Relaxed point defects in Zn3BeS4 (R3m)

Each is one defect in a periodic cell, named by the atoms that it adds and removes. Nearby atoms may have rearranged, and its site needn't be the most stable one. Unless it was free, the lattice is the bulk crystal's, which may come from another functional.

Sb in place of one S atom (Be16S63SbZn48, atomic moments summing to 0.6 μB), relaxed in r2SCAN:
128
Lattice="-14.8884 0 0 -7.4442 -12.8937 0 -7.4442 4.2979 12.1986" pbc="T T T"
Zn -7.442 -6.449 0.019
Zn -9.299 -3.228 0.017
Zn -5.585 -3.227 0.016
S -20.472 -11.823 0.83
S -16.75 -11.809 0.818
S -13.021 -11.805 0.82
S -9.302 -11.822 0.829
S -18.601 -8.607 0.821
S -14.886 -8.597 0.814
S -11.172 -8.604 0.821
S -7.443 -8.605 0.835
S -16.736 -5.378 0.818
S -13.038 -5.378 0.821
S -9.329 -5.391 0.836
S -5.554 -5.389 0.83
S -11.17 -2.15 0.833
S -14.887 -2.15 0.829
S -7.443 -2.111 0.818
S -3.715 -2.148 0.832
Be -20.468 -11.81 2.921
Be -16.763 -11.78 2.915
Be -13.005 -11.784 2.917
Be -9.308 -11.815 2.92
Be -18.593 -8.623 2.918
Be -14.886 -8.591 2.911
Be -11.186 -8.621 2.918
Be -7.445 -8.618 2.92
Be -20.278 -5.475 2.941
Be -9.497 -5.476 2.95
Be -16.709 -5.37 2.916
Be -13.062 -5.364 2.919
Be -14.883 -2.146 2.92
Be -11.186 -2.127 2.919
Be -3.695 -2.133 2.917
Be -7.441 -1.93 2.923
S -18.604 -10.738 3.548
S -14.883 -10.723 3.541
S -11.167 -10.737 3.548
S -20.417 -7.59 3.544
S -9.361 -7.592 3.547
S -16.734 -7.526 3.541
S -13.041 -7.522 3.543
S -18.511 -4.305 3.543
S -14.887 -4.296 3.548
S -11.258 -4.301 3.545
Sb -7.44 -4.288 3.541
S -9.338 -0.981 3.539
S -5.542 -0.987 3.539
S -22.334 -10.754 3.555
S -16.733 -1.065 3.554
S -13.036 -1.059 3.555
Zn -22.331 -10.747 5.884
Zn -18.605 -10.743 5.878
Zn -14.887 -10.732 5.866
Zn -11.169 -10.745 5.877
Zn -20.442 -7.536 5.863
Zn -16.739 -7.525 5.867
Zn -13.035 -7.526 5.868
Zn -9.332 -7.537 5.866
Zn -18.583 -4.312 5.861
Zn -14.887 -4.3 5.878
Zn -11.193 -4.313 5.866
Zn -16.746 -1.072 5.884
Zn -13.027 -1.072 5.885
Zn -9.301 -1.043 5.858
Zn -5.586 -1.043 5.857
Zn -22.337 -4.308 6.211
S -24.196 -9.678 6.727
S -20.467 -9.676 6.728
S -16.746 -9.665 6.721
S -13.028 -9.667 6.722
S -22.331 -6.51 6.742
S -18.6 -6.448 6.719
S -14.887 -6.446 6.722
S -11.175 -6.449 6.721
S -20.424 -3.193 6.732
S -16.742 -3.218 6.728
S -13.034 -3.218 6.73
S -9.355 -3.191 6.736
S -18.607 0.005 6.726
S -14.887 0.002 6.733
S -11.167 0.007 6.726
S -7.443 0.014 6.718
Zn -24.201 -9.681 9.042
Zn -20.464 -9.683 9.043
Zn -16.744 -9.67 9.037
Zn -13.026 -9.667 9.037
Zn -18.605 -6.454 9.036
Zn -14.889 -6.45 9.037
Zn -11.174 -6.45 9.038
Zn -16.735 -3.227 9.044
Zn -13.039 -3.223 9.045
Zn -18.602 0.011 9.041
Zn -14.886 -0.001 9.05
Zn -11.166 0.013 9.041
Zn -7.438 0.01 9.034
Zn -22.334 -6.472 9.061
Zn -20.448 -3.211 9.055
Zn -9.323 -3.209 9.059
S -26.056 -8.594 9.877
S -22.332 -8.612 9.87
S -18.606 -8.597 9.875
S -14.886 -8.594 9.875
S -24.195 -5.369 9.86
S -20.47 -5.369 9.857
S -16.748 -5.374 9.876
S -13.03 -5.372 9.877
S -22.329 -2.144 9.858
S -18.594 -2.139 9.874
S -14.889 -2.145 9.896
S -11.179 -2.138 9.873
S -20.468 1.08 9.876
S -16.745 1.074 9.893
S -13.026 1.072 9.892
S -9.299 1.078 9.875
Zn -22.329 -8.575 12.173
Zn -18.611 -8.595 12.192
Zn -27.911 -5.377 12.193
Zn -24.188 -5.372 12.175
Zn -20.472 -5.37 12.173
Zn -16.751 -5.377 12.193
Zn -26.037 -2.162 12.179
Zn -22.331 -2.157 12.173
Zn -18.624 -2.16 12.181
Zn -20.472 1.068 12.192
Zn -9.302 1.069 12.192
Zn -18.607 4.297 12.194
Zn -7.443 4.294 12.191

Sn in place of one S atom (Be7S27SnZn21, charge -2), loosely relaxed in r2SCAN:
56
Lattice="-9.3052 3.2234 0 -1.8611 9.6703 0 0 -4.2979 -12.1986" pbc="T T T"
Zn -9.335 5.349 -12.158
Zn -5.584 5.368 -12.171
Zn -1.865 -1.026 -12.139
Zn -3.682 2.112 -12.133
S -1.87 -3.195 -11.372
S -3.807 -0.057 -11.41
S -7.45 0.007 -11.382
S -9.223 3.181 -11.429
S -5.538 3.222 -11.354
S -1.854 3.307 -11.43
S -7.456 6.422 -11.37
Be -3.837 -0.064 -9.286
Be -7.448 -0.003 -9.257
Be -9.203 3.137 -9.295
Be -1.851 3.349 -9.296
Be -7.448 6.4 -9.259
Be -3.764 6.474 -9.264
Be -5.534 3.243 -9.25
S -9.28 1.004 -8.681
S -5.651 1.088 -8.676
Sn -1.857 1.074 -8.708
S -7.356 4.255 -8.672
S -3.711 4.393 -8.665
S -5.658 7.469 -8.664
S -9.251 7.58 -8.678
Zn -0.025 -2.132 -6.368
Zn -5.538 1.091 -6.366
Zn -7.466 4.3 -6.353
Zn -9.303 7.497 -6.369
Zn -1.847 1.074 -6.294
Zn -3.701 4.259 -6.347
Zn -5.561 7.541 -6.345
S -7.447 2.14 -5.506
S -5.569 5.365 -5.5
S -1.848 5.369 -5.494
S -7.437 8.612 -5.495
S -1.857 -1.125 -5.393
S -3.751 2.166 -5.384
S -9.252 5.405 -5.407
Zn -7.49 2.129 -3.202
Zn -5.56 5.36 -3.198
Zn -1.857 5.358 -3.184
Zn -7.428 8.616 -3.185
Zn -3.736 2.168 -3.112
Zn -9.271 5.418 -3.137
Zn -3.728 8.541 -3.121
S -9.317 3.251 -2.355
S -5.644 3.212 -2.344
S -1.85 3.227 -2.284
S -3.708 6.4 -2.274
S -7.384 6.468 -2.331
S -9.304 9.658 -2.317
S -5.571 9.673 -2.291
Zn -9.317 3.272 -0.053
Zn -5.637 3.189 -0.043
Zn -7.377 6.439 -0.028

Sn in place of one S atom (Be7S27SnZn21, atomic moments summing to 1.2 μB), relaxed in r2SCAN:
56
Lattice="-9.3052 3.2234 0 -1.8611 9.6703 0 0 -4.2979 -12.1986" pbc="T T T"
Zn -1.883 -1.069 -12.194
Zn -3.706 2.126 -12.156
S -1.865 -3.216 -11.381
S -7.458 0.016 -11.387
S -3.777 -0.047 -11.388
S -9.29 3.213 -11.387
S -5.56 3.233 -11.366
S -1.851 3.273 -11.391
S -7.456 6.432 -11.384
Be -3.898 -0.177 -9.282
Be -7.432 0.023 -9.286
Be -9.027 3.075 -9.335
Be -5.528 3.225 -9.281
Be -1.765 3.477 -9.297
Be -7.448 6.413 -9.296
Be -3.757 6.456 -9.294
S -9.291 1.046 -8.659
S -5.622 1.077 -8.674
Sn -1.943 1.107 -8.668
S -7.372 4.262 -8.663
S -3.695 4.362 -8.665
S -5.657 7.426 -8.664
S -9.239 7.617 -8.669
Zn -5.584 1.065 -6.353
Zn -9.298 7.53 -6.351
Zn -9.302 1.069 -6.331
Zn -7.438 4.285 -6.329
Zn -3.71 4.307 -6.342
Zn -5.602 7.506 -6.341
Zn -1.862 1.079 -6.045
S -7.444 2.144 -5.499
S -5.574 5.361 -5.488
S -1.849 5.364 -5.488
S -7.435 8.603 -5.489
S -1.869 -1.127 -5.449
S -3.768 2.176 -5.442
S -9.252 5.402 -5.447
Zn -7.457 2.134 -3.19
Zn -5.576 5.368 -3.177
Zn -1.86 5.372 -3.171
Zn -7.44 8.61 -3.175
Zn -3.729 2.157 -3.127
Zn -9.276 5.397 -3.135
Zn -3.721 8.552 -3.132
S -9.305 3.232 -2.359
S -5.611 3.218 -2.343
S -1.851 3.228 -2.317
S -3.716 6.416 -2.285
S -7.414 6.467 -2.323
S -9.305 9.665 -2.326
S -5.571 9.666 -2.326
Zn -9.313 3.251 -0.056
Zn -5.63 3.206 -0.038
Zn -7.41 6.455 -0.021
Zn -9.321 9.67 -0.007
Zn -5.588 9.674 -0.01

Sn in place of one S atom (Be7S27SnZn21, charge +2), relaxed in r2SCAN:
56
Lattice="-9.3052 3.2234 0 -1.8611 9.6703 0 0 -4.2979 -12.1986" pbc="T T T"
S -3.842 -0.09 -11.508
S -1.897 -3.267 -11.386
S -7.507 -0.033 -11.389
S -5.621 3.228 -11.388
S -7.473 6.428 -11.394
S -9.404 3.2 -11.283
S -1.901 3.071 -11.216
Be -4.006 -0.099 -9.442
Be -1.818 3.938 -9.388
Be -7.429 0.067 -9.304
Be -8.8 3.107 -9.254
Be -5.5 3.239 -9.316
Be -7.395 6.428 -9.328
Be -3.777 6.512 -9.312
Sn -1.781 0.808 -8.985
S -5.631 1.107 -8.712
S -5.625 7.507 -8.696
S -9.29 1.103 -8.644
S -7.24 4.32 -8.647
S -3.686 4.405 -8.644
S -9.267 7.63 -8.642
Zn -5.584 1.047 -6.38
Zn -5.619 7.517 -6.363
Zn -9.258 1.078 -6.312
Zn -7.368 4.28 -6.317
Zn -3.684 4.361 -6.299
Zn -9.303 7.573 -6.303
Zn -1.785 1.093 -5.812
S -3.725 2.169 -5.561
S -1.86 -1.11 -5.518
S -7.411 2.147 -5.504
S -9.194 5.414 -5.473
S -5.549 5.399 -5.476
S -1.837 5.395 -5.453
S -7.426 8.611 -5.485
Zn -7.474 2.098 -3.195
Zn -3.762 2.157 -3.195
Zn -5.589 5.383 -3.155
Zn -7.468 8.599 -3.162
Zn -3.757 8.554 -3.157
Zn -9.272 5.349 -3.125
Zn -1.869 5.355 -3.135
S -5.634 3.21 -2.409
S -1.863 3.185 -2.366
S -5.594 9.679 -2.37
S -9.325 3.175 -2.33
S -3.722 6.432 -2.307
S -7.449 6.458 -2.302
S -9.327 9.648 -2.292
Zn -1.939 3.144 -0.075
Zn -5.699 3.162 -0.128
Zn -5.629 9.66 -0.066
Zn -7.457 6.406 -0.012
Zn -3.821 6.393 -0.018
Zn -9.297 9.632 -0.002
Zn -1.913 9.646 -0.038

Sn in place of one S atom (Be7S27SnZn21, charge +4), loosely relaxed in r2SCAN:
56
Lattice="-9.3052 3.2234 0 -1.8611 9.6703 0 0 -4.2979 -12.1986" pbc="T T T"
S -1.865 -3.259 -11.353
S -7.445 -0.001 -11.331
S -3.668 0.027 -11.268
S -9.345 3.245 -11.277
S -5.602 3.247 -11.342
S -1.847 3.157 -11.26
S -7.393 6.45 -11.34
Sn -1.84 1.067 -9.669
Be -4.425 -0.406 -9.39
Be -8.596 2.804 -9.392
Be -1.857 4.045 -9.39
Be -5.512 3.255 -9.278
Be -7.448 6.373 -9.276
Be -3.786 6.486 -9.284
Be -7.441 0.005 -9.223
S -9.276 1.032 -8.612
S -5.635 1.079 -8.622
S -7.352 4.245 -8.62
S -3.726 4.415 -8.615
S -5.667 7.46 -8.616
S -9.284 7.58 -8.613
Zn -5.589 1.039 -6.253
Zn -7.402 4.254 -6.257
Zn -9.26 1.084 -6.247
Zn -3.702 4.346 -6.25
Zn -9.34 7.546 -6.249
Zn -5.644 7.514 -6.249
Zn -1.86 1.063 -5.748
S -1.869 -1.133 -5.487
S -3.752 2.18 -5.492
S -9.251 5.378 -5.504
S -5.578 5.375 -5.468
S -7.467 8.589 -5.452
S -7.419 2.141 -5.447
S -1.861 5.393 -5.444
Zn -9.287 5.372 -3.166
Zn -5.587 5.392 -3.166
Zn -7.427 2.149 -3.144
Zn -3.738 2.154 -3.148
Zn -1.856 5.365 -3.14
Zn -3.733 8.547 -3.145
Zn -7.446 8.618 -3.145
S -9.307 3.211 -2.351
S -5.576 3.249 -2.315
S -1.851 3.21 -2.334
S -3.714 6.42 -2.305
S -7.452 6.459 -2.331
S -9.312 9.673 -2.313
S -5.567 9.673 -2.347
Zn -5.714 3.139 -0.084
Zn -1.868 3.1 -0.087
Zn -9.304 3.389 -0.122
Zn -7.287 6.358 -0.107
Zn -3.812 6.514 -0.065
Zn -9.179 9.718 -0.077
Zn -5.577 9.662 -0.076

Sn in place of one S atom (Be7S27SnZn21, charge +1, atomic moments summing to 1.7 μB), relaxed in r2SCAN:
56
Lattice="-9.3052 3.2234 0 -1.8611 9.6703 0 0 -4.2979 -12.1986" pbc="T T T"
Zn -3.719 2.153 -12.188
S -1.85 -3.212 -11.374
S -7.439 0.014 -11.371
S -3.733 -0.018 -11.384
S -9.26 3.219 -11.387
S -5.556 3.241 -11.364
S -1.848 3.26 -11.385
S -7.433 6.446 -11.366
Be -4.056 -0.193 -9.36
Be -8.947 3.022 -9.362
Be -1.845 3.632 -9.361
Be -7.431 0.007 -9.281
Be -5.528 3.245 -9.293
Be -7.439 6.416 -9.294
Be -3.735 6.482 -9.3
S -5.616 1.086 -8.653
S -7.363 4.269 -8.653
S -9.269 1.038 -8.647
Sn -1.84 1.081 -8.622
S -3.711 4.384 -8.649
S -5.63 7.483 -8.646
S -9.273 7.575 -8.647
Zn -9.278 1.066 -6.307
Zn -5.586 1.068 -6.313
Zn -7.416 4.279 -6.311
Zn -3.703 4.318 -6.31
Zn -9.299 7.544 -6.307
Zn -5.607 7.522 -6.304
Zn -1.853 1.07 -5.97
S -7.436 2.149 -5.469
S -9.241 5.399 -5.455
S -5.568 5.373 -5.484
S -1.847 5.371 -5.465
S -7.437 8.61 -5.463
S -1.854 -1.134 -5.443
S -3.758 2.18 -5.443
Zn -7.441 2.141 -3.15
Zn -5.569 5.371 -3.168
Zn -3.716 2.164 -3.119
Zn -9.268 5.397 -3.132
Zn -1.854 5.368 -3.144
Zn -7.434 8.619 -3.141
Zn -3.716 8.561 -3.118
S -9.298 3.235 -2.344
S -5.588 3.229 -2.324
S -1.838 3.223 -2.309
S -3.711 6.424 -2.291
S -7.407 6.466 -2.325
S -9.304 9.668 -2.309
S -5.559 9.679 -2.317
Zn -9.296 3.263 -0.051
Zn -5.612 3.212 -0.033
Zn -1.842 3.219 -0.004
Zn -7.387 6.446 -0.035
Zn -9.286 9.684 -0.005
Zn -5.575 9.683 -0.012

Sn in place of one S atom (Be7S27SnZn21, charge +3, atomic moments summing to 0.5 μB), relaxed in r2SCAN:
56
Lattice="-9.3052 3.2234 0 -1.8611 9.6703 0 0 -4.2979 -12.1986" pbc="T T T"
S -1.877 -3.272 -11.36
S -3.789 -0.067 -11.443
S -7.474 -0.024 -11.351
S -5.611 3.232 -11.365
S -7.443 6.427 -11.366
S -9.384 3.191 -11.293
S -1.889 3.042 -11.16
Be -4.139 -0.215 -9.422
Be -8.686 2.948 -9.352
Be -1.831 4.028 -9.368
Be -7.409 0.045 -9.261
Sn -1.758 1.025 -9.287
Be -5.497 3.248 -9.298
Be -7.415 6.42 -9.305
Be -3.77 6.515 -9.288
S -5.602 1.106 -8.669
S -5.627 7.511 -8.655
S -9.27 1.079 -8.626
S -7.293 4.29 -8.632
S -3.704 4.426 -8.614
S -9.262 7.62 -8.611
Zn -5.591 1.046 -6.319
Zn -9.257 1.081 -6.277
Zn -7.387 4.263 -6.282
Zn -3.7 4.36 -6.257
Zn -5.623 7.523 -6.306
Zn -9.32 7.562 -6.256
Zn -1.847 1.075 -5.743
S -1.859 -1.125 -5.491
S -7.417 2.143 -5.472
S -3.753 2.182 -5.517
S -9.235 5.387 -5.493
S -5.573 5.394 -5.468
S -7.442 8.605 -5.461
S -1.85 5.396 -5.441
Zn -7.447 2.111 -3.165
Zn -3.763 2.155 -3.164
Zn -5.586 5.38 -3.155
Zn -9.274 5.348 -3.143
Zn -1.861 5.354 -3.131
Zn -3.752 8.537 -3.142
Zn -7.462 8.612 -3.141
S -5.617 3.225 -2.355
S -1.857 3.186 -2.358
S -5.582 9.673 -2.352
S -9.317 3.177 -2.337
S -3.718 6.418 -2.295
S -7.45 6.456 -2.319
S -9.326 9.656 -2.283
Zn -1.928 3.111 -0.088
Zn -5.684 3.156 -0.09
Zn -9.324 3.317 -0.083
Zn -7.383 6.379 -0.06
Zn -5.602 9.656 -0.065
Zn -3.829 6.417 -0.03
Zn -9.255 9.656 -0.016

Sn in place of one S atom (Be7S27SnZn21, charge -1, atomic moments summing to 0.6 μB), loosely relaxed in r2SCAN:
56
Lattice="-9.3052 3.2234 0 -1.8611 9.6703 0 0 -4.2979 -12.1986" pbc="T T T"
Zn -5.559 -1.062 -12.17
Zn -9.289 5.39 -12.166
Zn -5.545 5.38 -12.179
Zn -1.819 -1.026 -12.146
Zn -3.658 2.151 -12.14
S -1.835 -3.184 -11.37
S -7.408 0.039 -11.378
S -9.195 3.215 -11.426
S -5.526 3.233 -11.364
S -1.823 3.337 -11.436
S -7.407 6.448 -11.359
S -3.707 0.003 -11.304
Be -7.425 0.015 -9.262
Be -9.116 3.143 -9.306
Be -5.512 3.268 -9.262
Be -1.825 3.435 -9.321
Be -7.419 6.426 -9.263
Be -3.717 6.488 -9.269
Be -3.88 -0.072 -9.168
S -9.248 1.026 -8.673
Sn -1.753 1.146 -8.692
S -7.323 4.276 -8.668
S -3.694 4.413 -8.672
S -9.233 7.606 -8.677
S -5.628 1.109 -8.639
S -5.623 7.489 -8.634
Zn -0.022 -2.154 -6.361
Zn -7.496 4.277 -6.35
Zn -3.721 4.277 -6.356
Zn -9.337 7.487 -6.367
Zn -5.605 1.078 -6.321
Zn -5.607 7.485 -6.315
Zn -2.037 0.947 -6.205
S -7.478 2.14 -5.475
S -9.361 5.341 -5.504
S -5.604 5.327 -5.49
S -1.869 5.36 -5.486
S -7.467 8.586 -5.491
S -1.885 -1.186 -5.382
S -3.8 2.174 -5.386
Zn -7.449 2.149 -3.164
Zn -9.302 5.414 -3.204
Zn -5.557 5.357 -3.186
Zn -1.851 5.37 -3.17
Zn -7.438 8.613 -3.178
Zn -3.727 2.166 -3.092
Zn -3.715 8.55 -3.086
S -9.3 3.265 -2.365
S -7.412 6.453 -2.373
S -5.6 3.229 -2.286
S -1.846 3.236 -2.284
S -3.707 6.403 -2.269
S -9.298 9.672 -2.31
S -5.572 9.668 -2.299
Zn -9.273 3.309 -0.063
Zn -7.364 6.458 -0.066

Ge in place of one S atom (Be7GeS27Zn21, charge -2), loosely relaxed in r2SCAN:
56
Lattice="-9.3052 3.2234 0 -1.8611 9.6703 0 0 -4.2979 -12.1986" pbc="T T T"
S -1.858 -3.223 -11.372
S -7.44 0.012 -11.362
S -9.311 3.218 -11.374
S -7.437 6.442 -11.375
S -3.73 -0.015 -11.312
S -5.595 3.231 -11.309
S -1.846 3.234 -11.32
Be -7.442 0.009 -9.284
Be -3.726 -0.024 -9.267
Be -9.32 3.225 -9.298
Be -5.606 3.241 -9.264
Be -1.84 3.244 -9.275
Be -7.444 6.448 -9.298
Be -3.722 6.44 -9.292
S -9.305 1.082 -8.657
S -1.862 1.096 -8.667
S -7.477 4.3 -8.659
S -9.27 7.537 -8.652
S -5.586 1.081 -8.638
S -3.716 4.309 -8.65
S -5.579 7.505 -8.647
Zn -0.023 -2.163 -6.306
Zn -5.585 1.07 -6.307
Zn -1.874 1.119 -6.345
Zn -7.47 4.269 -6.335
Zn -3.727 4.328 -6.309
Zn -9.268 7.52 -6.328
Zn -5.544 7.5 -6.308
S -1.854 -1.007 -5.542
S -7.455 2.129 -5.475
S -3.738 2.173 -5.475
S -5.631 5.342 -5.53
S -1.816 5.347 -5.536
S -9.302 5.374 -5.481
S -7.405 8.59 -5.472
Zn -3.727 8.576 -3.151
Zn -7.503 2.061 -3.128
Zn -3.779 2.249 -3.129
Zn -9.315 5.371 -3.14
Zn -5.563 5.387 -3.145
Zn -1.899 5.386 -3.144
Zn -7.345 8.587 -3.125
Ge -3.727 6.457 -2.352
S -5.688 3.197 -2.319
S -1.851 3.186 -2.321
S -9.275 3.258 -2.317
S -7.491 6.451 -2.319
S -9.233 9.598 -2.324
S -5.56 9.775 -2.33
Zn -3.724 6.447 -0.075
Zn -5.571 3.236 -0.02
Zn -1.89 3.239 -0.022
Zn -7.421 6.459 -0.022
Zn -5.578 9.642 -0.029
Zn -9.329 9.673 -0.023
Zn -11.162 12.874 -0.019

Ge in place of one S atom (Be7GeS27Zn21, charge +2), relaxed in r2SCAN:
56
Lattice="-9.3052 3.2234 0 -1.8611 9.6703 0 0 -4.2979 -12.1986" pbc="T T T"
Zn -1.866 -1.051 -12.171
Zn -9.312 5.412 -12.168
Zn -3.719 2.137 -12.145
S -1.875 -3.199 -11.427
S -7.483 0.005 -11.413
S -5.59 3.232 -11.388
S -7.436 6.463 -11.39
S -3.738 -0.014 -11.328
S -9.305 3.245 -11.337
S -1.869 3.243 -11.334
Be -8.77 2.906 -9.427
Be -3.809 6.52 -9.364
Be -7.495 -0.02 -9.341
Be -5.601 3.287 -9.325
Be -1.86 3.514 -9.258
Be -7.478 6.467 -9.32
Be -3.969 -0.148 -9.245
S -9.314 1.059 -8.653
S -5.719 1.104 -8.738
S -7.421 4.288 -8.653
S -3.784 4.458 -8.729
S -5.671 7.479 -8.655
S -9.293 7.586 -8.665
Ge -2.642 1.524 -8.413
Zn -5.626 0.977 -6.424
Zn -3.667 4.391 -6.415
Zn -9.287 7.537 -6.353
Zn -9.201 1.04 -6.317
Zn -7.354 4.221 -6.322
Zn -5.596 7.459 -6.336
S -3.544 2.047 -6.223
Zn -1.695 0.956 -5.593
S -7.365 2.113 -5.46
S -5.523 5.317 -5.477
S -1.823 5.344 -5.476
S -9.165 5.389 -5.47
S -7.407 8.573 -5.491
S -1.821 -1.227 -5.436
Zn -5.534 5.386 -3.167
Zn -1.849 5.38 -3.162
Zn -7.471 8.592 -3.179
Zn -7.434 2.095 -3.142
Zn -9.21 5.36 -3.128
Zn -3.673 8.502 -3.093
Zn -3.691 2.142 -2.663
S -5.559 9.612 -2.357
S -9.285 3.209 -2.348
S -5.595 3.233 -2.335
S -1.777 3.229 -2.32
S -3.689 6.392 -2.257
S -7.388 6.459 -2.327
S -9.299 9.644 -2.288
Zn -5.608 3.25 -0.002
Zn -7.439 6.448 -0.034
Zn -5.594 9.662 -0.016
Zn -1.885 9.66 -0.039

Ge in place of one S atom (Be7GeS27Zn21, charge +4), loosely relaxed in r2SCAN:
56
Lattice="-9.3052 3.2234 0 -1.8611 9.6703 0 0 -4.2979 -12.1986" pbc="T T T"
S -1.868 -3.273 -11.338
S -7.453 -0.001 -11.317
S -3.64 0.042 -11.261
S -5.617 3.253 -11.33
S -7.39 6.46 -11.331
S -1.852 3.108 -11.24
S -9.394 3.268 -11.246
Ge -1.854 1.068 -9.935
Be -4.361 -0.374 -9.355
Be -1.859 3.974 -9.35
Be -8.655 2.843 -9.349
Be -5.525 3.248 -9.258
Be -7.45 6.388 -9.259
Be -3.772 6.482 -9.262
Be -7.442 0.006 -9.198
S -9.276 1.034 -8.607
S -5.624 1.076 -8.617
S -7.358 4.258 -8.613
S -3.728 4.402 -8.611
S -5.655 7.464 -8.61
S -9.282 7.577 -8.611
Zn -5.588 1.038 -6.253
Zn -7.402 4.255 -6.256
Zn -3.698 4.344 -6.25
Zn -9.334 7.548 -6.251
Zn -9.255 1.081 -6.247
Zn -5.638 7.517 -6.249
Zn -1.859 1.063 -5.763
S -1.863 -1.131 -5.487
S -3.751 2.178 -5.491
S -9.252 5.379 -5.508
S -5.575 5.374 -5.472
S -7.417 2.142 -5.442
S -1.855 5.391 -5.441
S -7.463 8.59 -5.447
Zn -3.731 2.153 -3.151
Zn -9.289 5.365 -3.178
Zn -5.591 5.397 -3.175
Zn -7.418 2.149 -3.143
Zn -1.855 5.367 -3.141
Zn -3.734 8.548 -3.149
Zn -7.441 8.623 -3.144
S -9.306 3.204 -2.351
S -1.846 3.212 -2.335
S -5.568 3.256 -2.318
S -3.716 6.421 -2.306
S -7.459 6.462 -2.332
S -9.31 9.673 -2.309
S -5.564 9.674 -2.342
Zn -5.739 3.135 -0.093
Zn -1.871 3.075 -0.093
Zn -9.312 3.417 -0.13
Zn -7.258 6.337 -0.117
Zn -3.839 6.524 -0.072
Zn -9.163 9.719 -0.077
Zn -5.582 9.663 -0.073

Ge in place of one S atom (Be7GeS27Zn21, charge -1, atomic moments summing to 0.6 μB), relaxed in r2SCAN:
56
Lattice="-9.3052 3.2234 0 -1.8611 9.6703 0 0 -4.2979 -12.1986" pbc="T T T"
Zn -3.724 2.17 -12.153
S -1.867 -3.205 -11.385
S -7.432 0.005 -11.371
S -9.307 3.227 -11.382
S -7.428 6.433 -11.382
S -3.736 -0.007 -11.297
S -5.608 3.23 -11.293
S -1.838 3.251 -11.313
Be -7.435 0.006 -9.287
Be -9.318 3.232 -9.299
Be -1.842 3.249 -9.258
Be -7.443 6.443 -9.294
Be -3.728 6.446 -9.294
Be -3.728 -0.02 -9.244
Be -5.612 3.24 -9.241
S -9.302 1.086 -8.69
S -1.858 1.094 -8.657
S -5.589 1.08 -8.633
S -7.48 4.305 -8.649
S -3.722 4.311 -8.645
S -9.274 7.535 -8.647
S -5.582 7.505 -8.644
Zn -9.321 1.081 -6.371
Zn -5.589 1.07 -6.308
Zn -1.879 1.103 -6.342
Zn -7.498 4.271 -6.329
Zn -3.743 4.3 -6.312
Zn -9.271 7.518 -6.33
Zn -5.585 7.479 -6.313
S -1.864 -1.05 -5.559
S -1.841 5.374 -5.568
S -7.465 2.129 -5.475
S -3.735 2.151 -5.466
S -5.636 5.324 -5.522
S -9.327 5.382 -5.473
S -7.421 8.594 -5.463
Zn -1.854 5.503 -3.261
Zn -5.584 5.312 -3.173
Zn -3.553 8.543 -3.241
Zn -7.487 2.116 -3.14
Zn -3.73 2.133 -3.13
Zn -9.37 5.457 -3.14
Zn -7.368 8.588 -3.128
S -5.625 3.14 -2.318
S -9.274 3.311 -2.316
S -1.918 3.308 -2.326
S -7.475 6.438 -2.326
Ge -3.792 6.413 -2.254
S -9.252 9.643 -2.322
S -5.479 9.634 -2.34
Zn -0.005 0.001 -0.005
Zn -5.567 3.224 -0.012
Zn -1.891 3.262 -0.008
Zn -7.428 6.452 -0.018
Zn -5.569 9.632 -0.022
Zn -9.326 9.678 -0.009

Ge in place of one S atom (Be7GeS27Zn21, charge +3, atomic moments summing to 0.5 μB), relaxed in r2SCAN:
56
Lattice="-9.3052 3.2234 0 -1.8611 9.6703 0 0 -4.2979 -12.1986" pbc="T T T"
S -3.833 -0.106 -11.476
S -1.898 -3.289 -11.35
S -7.471 6.416 -11.351
S -7.468 -0.034 -11.344
S -9.424 3.17 -11.274
S -5.6 3.24 -11.349
S -1.891 2.814 -10.979
Ge -1.689 0.931 -9.509
Be -4.049 -0.211 -9.444
Be -8.76 2.985 -9.291
Be -5.492 3.244 -9.276
Be -1.828 3.97 -9.296
Be -7.417 6.428 -9.284
Be -3.75 6.515 -9.264
Be -7.396 0.045 -9.238
S -5.547 1.099 -8.676
S -5.609 7.515 -8.658
S -9.247 1.072 -8.616
S -7.3 4.291 -8.63
S -3.703 4.441 -8.594
S -9.247 7.63 -8.6
Zn -5.582 1.047 -6.328
Zn -9.259 1.085 -6.273
Zn -7.381 4.268 -6.284
Zn -5.616 7.524 -6.311
Zn -9.301 7.583 -6.252
Zn -3.698 4.369 -6.247
Zn -1.846 1.072 -5.786
S -1.86 -1.121 -5.486
S -7.411 2.144 -5.486
S -3.747 2.183 -5.525
S -9.238 5.396 -5.527
S -5.573 5.399 -5.452
S -1.842 5.4 -5.438
S -7.425 8.613 -5.449
Zn -7.444 2.109 -3.189
Zn -3.764 2.169 -3.183
Zn -9.276 5.379 -3.197
Zn -5.585 5.402 -3.139
Zn -1.878 5.362 -3.133
Zn -7.468 8.62 -3.134
Zn -3.778 8.552 -3.144
S -9.321 3.2 -2.389
S -5.626 3.232 -2.377
S -1.856 3.191 -2.359
S -3.714 6.441 -2.272
S -7.464 6.466 -2.298
S -9.342 9.664 -2.276
S -5.595 9.695 -2.344
Zn -9.334 3.563 -0.193
Zn -5.705 3.121 -0.117
Zn -1.971 3.098 -0.09
Zn -5.637 9.656 -0.059
Zn -7.349 6.372 -0.036
Zn -3.829 6.389 -0.003
Zn -9.268 9.64 -0.01
